Relaxed structures from a DFT study of CH3NHC adsorbed on Ni(111)

They can include metastable forms and reference structures, such as a clean host or a free molecule. Learned potentials proposed many of the starting structures, and made any amorphous part.

A slab (C2H4NNi64, net moment 38.1 μB), relaxed in rev-vdW-DF2 with the first 32 atoms held:
71
Lattice="9.8909 0 0 -4.9455 8.5658 0 0 0 22.5" pbc="T T F"
Ni 0 0 6
Ni 2.473 0 6
Ni 4.946 0 6
Ni 7.418 0 6
Ni -1.236 2.141 6
Ni 1.236 2.141 6
Ni 3.709 2.141 6
Ni 6.182 2.141 6
Ni -2.473 4.283 6
Ni 0 4.283 6
Ni 2.473 4.283 6
Ni 4.946 4.283 6
Ni -3.709 6.424 6
Ni -1.236 6.424 6
Ni 1.236 6.424 6
Ni 3.709 6.424 6
Ni 0 1.428 8.019
Ni 2.473 1.428 8.019
Ni 4.946 1.428 8.019
Ni 7.418 1.428 8.019
Ni -1.236 3.569 8.019
Ni 1.236 3.569 8.019
Ni 3.709 3.569 8.019
Ni 6.182 3.569 8.019
Ni -2.473 5.71 8.019
Ni 0 5.71 8.019
Ni 2.473 5.71 8.019
Ni 4.946 5.71 8.019
Ni -3.709 7.852 8.019
Ni -1.236 7.852 8.019
Ni 1.236 7.852 8.019
Ni 3.709 7.852 8.019
Ni 1.241 0.708 10.033
Ni 3.714 0.711 10.033
Ni 6.186 0.714 10.03
Ni 8.66 0.71 10.033
Ni 0.004 2.853 10.032
Ni 2.481 2.854 10.033
Ni 4.954 2.862 10.042
Ni 7.423 2.856 10.036
Ni -1.234 4.992 10.035
Ni 1.242 4.994 10.033
Ni 3.716 4.996 10.033
Ni 6.185 4.995 10.015
Ni -2.475 7.127 10.043
Ni 0.002 7.134 10.03
Ni 2.477 7.135 10.028
Ni 4.951 7.132 10.035
Ni -1.222 2.132 12.031
Ni 1.245 2.136 12.033
Ni 3.713 2.135 12.031
Ni 6.193 2.109 12.025
Ni 0.015 4.274 12.031
Ni 2.479 4.277 12.033
Ni -1.203 6.43 12.025
Ni 1.243 6.42 12.031
Ni 3.689 6.436 12.023
Ni -4.937 8.562 12.033
Ni -2.466 8.564 12.031
Ni 0.006 8.562 12.03
Ni 2.479 8.562 12.031
Ni -2.441 4.264 12.09
Ni 4.937 4.277 12.101
Ni -3.708 6.431 12.106
C 6.234 4.96 13.283
N 6.211 4.962 14.619
H -1.667 4.624 15.106
H 5.394 5.358 15.084
H 7.158 3.21 15.334
C 7.225 4.305 15.437
H 7.076 4.587 16.487

A slab (C2H4NNi64, net moment 38 μB), relaxed in rev-vdW-DF2 with the first 32 atoms held:
71
Lattice="9.8909 0 0 -4.9455 8.5658 0 0 0 22.5" pbc="T T F"
Ni 0 0 6
Ni 2.473 0 6
Ni 4.946 0 6
Ni 7.418 0 6
Ni -1.236 2.141 6
Ni 1.236 2.141 6
Ni 3.709 2.141 6
Ni 6.182 2.141 6
Ni -2.473 4.283 6
Ni 0 4.283 6
Ni 2.473 4.283 6
Ni 4.946 4.283 6
Ni -3.709 6.424 6
Ni -1.236 6.424 6
Ni 1.236 6.424 6
Ni 3.709 6.424 6
Ni 0 1.428 8.019
Ni 2.473 1.428 8.019
Ni 4.946 1.428 8.019
Ni 7.418 1.428 8.019
Ni -1.236 3.569 8.019
Ni 1.236 3.569 8.019
Ni 3.709 3.569 8.019
Ni 6.182 3.569 8.019
Ni -2.473 5.71 8.019
Ni 0 5.71 8.019
Ni 2.473 5.71 8.019
Ni 4.946 5.71 8.019
Ni -3.709 7.852 8.019
Ni -1.236 7.852 8.019
Ni 1.236 7.852 8.019
Ni 3.709 7.852 8.019
Ni 1.238 0.711 10.031
Ni 3.714 0.71 10.033
Ni 6.189 0.711 10.03
Ni 8.66 0.717 10.037
Ni 0.002 2.852 10.032
Ni 2.475 2.855 10.03
Ni 4.951 2.854 10.03
Ni 7.423 2.853 10.033
Ni -1.234 4.992 10.031
Ni 1.237 4.99 10.036
Ni 3.714 4.995 10.031
Ni 6.192 4.991 10.038
Ni -2.469 7.132 10.031
Ni 0.006 7.131 10.031
Ni 2.477 7.136 10.032
Ni 4.949 7.134 10.03
Ni 1.267 2.123 12.027
Ni 3.713 2.138 12.031
Ni 6.157 2.121 12.026
Ni 2.481 4.28 12.027
Ni 4.951 4.281 12.03
Ni -3.704 6.418 12.027
Ni -1.232 6.45 12.026
Ni 1.245 6.422 12.028
Ni 3.716 6.421 12.032
Ni -4.941 8.563 12.026
Ni -2.469 8.561 12.031
Ni 0.006 8.56 12.032
Ni 2.479 8.561 12.031
Ni 8.644 2.125 12.111
Ni 0.024 4.294 12.097
Ni 7.415 4.27 12.112
C -1.172 3.579 13.297
N -1.19 3.576 14.633
H 7.993 3.01 15.1
H 0.041 5.217 15.058
H 0.775 3.631 15.422
C -0.162 4.211 15.451
H -0.52 4.283 16.485

A slab (C2H4NNi64, net moment 38 μB), relaxed in rev-vdW-DF2 with the first 32 atoms held:
71
Lattice="9.8909 0 0 -4.9455 8.5658 0 0 0 22.5" pbc="T T F"
Ni 0 0 6
Ni 2.473 0 6
Ni 4.946 0 6
Ni 7.418 0 6
Ni -1.236 2.141 6
Ni 1.236 2.141 6
Ni 3.709 2.141 6
Ni 6.182 2.141 6
Ni -2.473 4.283 6
Ni 0 4.283 6
Ni 2.473 4.283 6
Ni 4.946 4.283 6
Ni -3.709 6.424 6
Ni -1.236 6.424 6
Ni 1.236 6.424 6
Ni 3.709 6.424 6
Ni 0 1.428 8.019
Ni 2.473 1.428 8.019
Ni 4.946 1.428 8.019
Ni 7.418 1.428 8.019
Ni -1.236 3.569 8.019
Ni 1.236 3.569 8.019
Ni 3.709 3.569 8.019
Ni 6.182 3.569 8.019
Ni -2.473 5.71 8.019
Ni 0 5.71 8.019
Ni 2.473 5.71 8.019
Ni 4.946 5.71 8.019
Ni -3.709 7.852 8.019
Ni -1.236 7.852 8.019
Ni 1.236 7.852 8.019
Ni 3.709 7.852 8.019
Ni 1.238 0.709 10.03
Ni 3.715 0.71 10.028
Ni 6.187 0.709 10.033
Ni 8.655 0.707 10.037
Ni 7.423 2.85 10.033
Ni 0.005 2.853 10.033
Ni 2.477 2.854 10.029
Ni 4.95 2.853 10.032
Ni -1.229 4.996 10.033
Ni 1.245 4.998 10.036
Ni 3.713 4.995 10.033
Ni 6.185 4.995 10.032
Ni -2.468 7.136 10.032
Ni 0.013 7.135 10.041
Ni 2.477 7.135 10.015
Ni 4.941 7.131 10.043
Ni 0.029 0.013 12.026
Ni 4.927 0.016 12.023
Ni -1.228 2.147 12.032
Ni 1.242 2.139 12.031
Ni 3.715 2.139 12.031
Ni 6.187 2.146 12.032
Ni -2.466 4.281 12.033
Ni 0.005 4.281 12.032
Ni 2.481 4.25 12.023
Ni 4.956 4.28 12.032
Ni -3.698 6.418 12.031
Ni -1.232 6.421 12.031
Ni -2.467 8.563 12.03
Ni 7.422 0.026 12.091
Ni 1.236 6.411 12.102
Ni 3.723 6.408 12.103
C 2.503 7.19 13.283
N 2.459 7.165 14.619
H 6.389 0.391 15.002
H 2.675 6.286 15.088
C 2.253 8.355 15.439
H 8.111 0.406 15.474
H 1.977 8.047 16.455

A slab (C2H4NNi64, net moment 38 μB), relaxed in rev-vdW-DF2 with the first 32 atoms held:
71
Lattice="9.8909 0 0 -4.9455 8.5658 0 0 0 22.5" pbc="T T F"
Ni 0 0 6
Ni 2.473 0 6
Ni 4.946 0 6
Ni 7.418 0 6
Ni -1.236 2.141 6
Ni 1.236 2.141 6
Ni 3.709 2.141 6
Ni 6.182 2.141 6
Ni -2.473 4.283 6
Ni 0 4.283 6
Ni 2.473 4.283 6
Ni 4.946 4.283 6
Ni -3.709 6.424 6
Ni -1.236 6.424 6
Ni 1.236 6.424 6
Ni 3.709 6.424 6
Ni 0 1.428 8.019
Ni 2.473 1.428 8.019
Ni 4.946 1.428 8.019
Ni 7.418 1.428 8.019
Ni -1.236 3.569 8.019
Ni 1.236 3.569 8.019
Ni 3.709 3.569 8.019
Ni 6.182 3.569 8.019
Ni -2.473 5.71 8.019
Ni 0 5.71 8.019
Ni 2.473 5.71 8.019
Ni 4.946 5.71 8.019
Ni -3.709 7.852 8.019
Ni -1.236 7.852 8.019
Ni 1.236 7.852 8.019
Ni 3.709 7.852 8.019
Ni 1.246 0.709 10.038
Ni 3.714 0.711 10.034
Ni 6.181 0.707 10.038
Ni 8.659 0.712 10.03
Ni 0.004 2.852 10.031
Ni 2.476 2.851 10.03
Ni 4.952 2.851 10.03
Ni 7.422 2.852 10.032
Ni -1.231 4.999 10.036
Ni 1.238 4.995 10.03
Ni 3.715 4.994 10.033
Ni 6.191 4.995 10.031
Ni -2.467 7.139 10.03
Ni 0.005 7.138 10.033
Ni 2.476 7.138 10.031
Ni 4.953 7.138 10.031
Ni 0.007 -0.001 12.026
Ni -1.232 2.137 12.032
Ni 1.24 2.139 12.03
Ni 6.188 2.138 12.031
Ni 3.715 2.173 12.026
Ni -2.466 4.277 12.028
Ni 0.006 4.277 12.027
Ni 2.478 4.281 12.031
Ni 4.954 4.281 12.032
Ni 1.269 6.407 12.027
Ni 3.716 6.423 12.031
Ni 6.163 6.408 12.026
Ni 2.476 8.563 12.026
Ni 2.48 0.014 12.107
Ni 4.952 0.013 12.116
Ni -1.228 6.399 12.097
C -1.24 7.79 13.297
N -1.241 7.805 14.633
H 3.601 0.139 15.102
H -0.458 5.912 15.088
H -2.213 6.077 15.375
C -1.242 6.594 15.448
H -1.046 6.865 16.492

A slab (C2H4NNi64, net moment 38 μB), relaxed in rev-vdW-DF2 with the first 32 atoms held:
71
Lattice="9.8909 0 0 -4.9455 8.5658 0 0 0 22.5" pbc="T T F"
Ni 0 0 6
Ni 2.473 0 6
Ni 4.946 0 6
Ni 7.418 0 6
Ni -1.236 2.141 6
Ni 1.236 2.141 6
Ni 3.709 2.141 6
Ni 6.182 2.141 6
Ni -2.473 4.283 6
Ni 0 4.283 6
Ni 2.473 4.283 6
Ni 4.946 4.283 6
Ni -3.709 6.424 6
Ni -1.236 6.424 6
Ni 1.236 6.424 6
Ni 3.709 6.424 6
Ni 0 1.428 8.019
Ni 2.473 1.428 8.019
Ni 4.946 1.428 8.019
Ni 7.418 1.428 8.019
Ni -1.236 3.569 8.019
Ni 1.236 3.569 8.019
Ni 3.709 3.569 8.019
Ni 6.182 3.569 8.019
Ni -2.473 5.71 8.019
Ni 0 5.71 8.019
Ni 2.473 5.71 8.019
Ni 4.946 5.71 8.019
Ni -3.709 7.852 8.019
Ni -1.236 7.852 8.019
Ni 1.236 7.852 8.019
Ni 3.709 7.852 8.019
Ni 1.244 0.71 10.029
Ni 3.72 0.704 10.043
Ni 6.186 0.706 10.035
Ni 8.659 0.71 10.029
Ni 4.95 2.849 10.033
Ni 0.005 2.855 10.029
Ni 2.478 2.852 10.032
Ni 7.423 2.852 10.033
Ni -1.23 4.997 10.035
Ni 1.24 5.003 10.042
Ni 3.712 4.994 10.032
Ni 6.189 4.995 10.033
Ni -2.465 7.135 10.035
Ni 0.006 7.136 10.015
Ni 2.475 7.136 10.033
Ni 4.951 7.135 10.032
Ni 2.451 0.007 12.025
Ni 7.45 0.01 12.023
Ni -1.231 2.137 12.031
Ni 1.242 2.138 12.03
Ni 3.714 2.141 12.031
Ni 6.186 2.138 12.033
Ni 0.003 4.25 12.024
Ni 2.483 4.277 12.031
Ni 4.95 4.278 12.033
Ni 7.418 4.273 12.032
Ni 3.716 6.417 12.032
Ni 6.18 6.418 12.032
Ni -4.94 8.562 12.031
Ni 4.959 0.008 12.105
Ni -1.256 6.404 12.09
Ni 1.255 6.421 12.1
C -0.044 7.106 13.282
N -0.022 7.11 14.619
H -2.031 6.725 15.09
H 0.789 7.518 15.082
H -0.928 5.346 15.36
C -1.027 6.442 15.439
H -0.899 6.749 16.484
